Relaxed structures: P63/mmc TaS2(0001) on C2/m Nb2Se(001)

7 cells of TaS2(0001) on 3 of Nb2Se(001), with [11-20] along [010]; the film is strained by +4.2% and +3.1% in the plane and −0.3% along its normal. The learned potential PET-MAD placed the film on the substrate, for up to three pairs of terminations. DFT then relaxed up to 6 Å on each side of the interface, with the rest of the substrate held and the rest of the film rigid, and the same atoms of each slab alone.

The interface (48 Nb, 28 S, 24 Se and 14 Ta atoms), relaxed in r2SCAN+rVV10:
114
Lattice="3.4264 0 0 -1.7132 20.993 0 0 0 40.96" pbc="T T F"
Se -0.004 1.234 6.642
Se 1.709 8.232 6.642
Se -0.004 15.23 6.642
Nb 1.709 3.225 6.862
Nb -0.004 10.223 6.862
Nb 1.709 17.22 6.862
Se -0.004 5.236 7.034
Se 1.71 12.234 7.034
Se -0.004 19.231 7.034
Nb 1.711 0.485 8.684
Nb -0.002 7.483 8.684
Nb 1.711 14.481 8.684
Nb -0.004 2.92 8.904
Nb 1.71 9.917 8.904
Nb -0.004 16.915 8.904
Nb 1.709 5.219 9.093
Nb -0.004 12.216 9.093
Nb 1.709 19.214 9.093
Nb 0 0.61 11.01
Nb 1.713 7.608 11.01
Nb 0 14.606 11.01
Nb 1.713 2.841 11.202
Nb 0 9.839 11.202
Nb 1.713 16.837 11.202
Nb 0 5.236 11.415
Nb 1.713 12.234 11.415
Nb 0 19.232 11.415
Se 1.713 0.57 13
Se 0 7.568 13
Se 1.713 14.566 13
Se 1.713 4.571 13.405
Se 0 11.569 13.405
Se 1.713 18.567 13.405
Nb 0 2.57 13.565
Nb 1.713 9.568 13.565
Nb 0 16.566 13.565
Nb 1.713 3.608 15.851
Nb 0 10.606 15.851
Nb 1.713 17.603 15.851
Se 0 1.607 16.012
Se 1.713 8.604 16.012
Se 0 15.602 16.012
Se 0 5.608 16.417
Se 1.713 12.605 16.417
Se 0 19.603 16.417
Nb 1.713 0.942 18.002
Nb 0 7.939 18.002
Nb 1.713 14.937 18.002
Nb 0 3.337 18.215
Nb 1.713 10.334 18.215
Nb 0 17.332 18.215
Nb 1.713 5.57 18.393
Nb 0 12.575 18.404
Nb 1.713 19.576 18.399
Nb 1.713 8.007 20.306
Nb -0.001 15.012 20.313
Nb -0.001 1.059 20.353
Nb 1.713 3.276 20.517
Nb 0 10.247 20.486
Nb 1.713 17.29 20.526
Nb 0 5.681 20.675
Nb 1.714 12.669 20.689
Nb 0 19.712 20.665
Se 1.712 1.055 22.323
Se 0 7.977 22.304
Se 1.712 15.086 22.305
Se 1.713 5.028 22.646
Se 1.713 19.043 22.638
Nb 1.713 9.944 22.715
Se 0 11.917 22.682
Nb -0.001 17.095 22.786
Nb -0.001 3.072 22.914
S 1.714 2.933 25.096
S -0.001 0.007 25.217
S -0.001 6.202 25.178
S 1.712 9.248 25.293
S -0.001 17.89 25.338
S -0.001 12.2 25.628
S 1.712 14.989 25.565
Ta 0 4.133 26.589
Ta 1.713 0.98 26.735
Ta 1.712 7.044 26.735
Ta 1.712 19.111 26.797
Ta -0.001 10.159 26.939
Ta -0.001 15.995 27.037
Ta 1.712 13.089 27.178
S 1.712 3.098 28.081
S -0.001 6.015 28.215
S -0.001 0.09 28.293
S 1.712 8.984 28.301
S -0.001 18.12 28.316
S -0.001 11.993 28.622
S 1.712 15.116 28.608
S -0.001 2.05 31.362
S 1.712 5.049 31.362
S -0.001 8.048 31.362
S 1.712 11.047 31.362
S -0.001 14.046 31.362
S 1.712 17.045 31.362
S -0.001 20.044 31.362
Ta 1.711 1.046 32.867
Ta -0.002 4.045 32.867
Ta 1.711 7.044 32.867
Ta -0.002 10.043 32.867
Ta 1.711 13.042 32.867
Ta -0.002 16.041 32.867
Ta 1.711 19.04 32.867
S -0.002 2.049 34.39
S 1.712 5.048 34.39
S -0.002 8.047 34.39
S 1.712 11.046 34.39
S -0.002 14.045 34.39
S 1.712 17.044 34.39
S -0.002 20.043 34.39

The strained slab of P63/mmc TaS2(0001) alone (28 S and 14 Ta atoms), relaxed in r2SCAN+rVV10:
42
Lattice="3.4264 0 0 -1.7132 20.993 0 0 0 22.4" pbc="T T F"
S 3.422 0.012 6.67
S 1.708 3.01 6.67
S -0.005 6.008 6.669
S 1.708 9.007 6.669
S -0.005 12.006 6.669
S 1.708 15.006 6.67
S -0.005 18.006 6.67
Ta 1.708 1.017 8.192
Ta -0.006 4.016 8.191
Ta 1.708 7.015 8.191
Ta -0.006 10.013 8.19
Ta 1.708 13.013 8.19
Ta -0.006 16.013 8.191
Ta 1.708 19.012 8.191
S 3.421 0.011 9.706
S 1.708 3.01 9.706
S -0.006 6.009 9.705
S 1.708 9.007 9.704
S -0.006 12.006 9.703
S 1.708 15.005 9.703
S -0.006 18.005 9.705
S -0.008 2.026 12.701
S 1.705 5.026 12.701
S -0.008 8.024 12.701
S 1.705 11.024 12.701
S -0.008 14.023 12.701
S 1.705 17.021 12.701
S -0.008 20.02 12.701
Ta 1.704 1.023 14.206
Ta -0.009 4.022 14.206
Ta 1.704 7.021 14.206
Ta -0.009 10.02 14.206
Ta 1.704 13.019 14.206
Ta -0.009 16.018 14.206
Ta 1.704 19.017 14.206
S -0.009 2.025 15.73
S 1.704 5.024 15.73
S -0.009 8.023 15.73
S 1.704 11.022 15.73
S -0.009 14.021 15.73
S 1.704 17.02 15.73
S -0.009 20.019 15.73
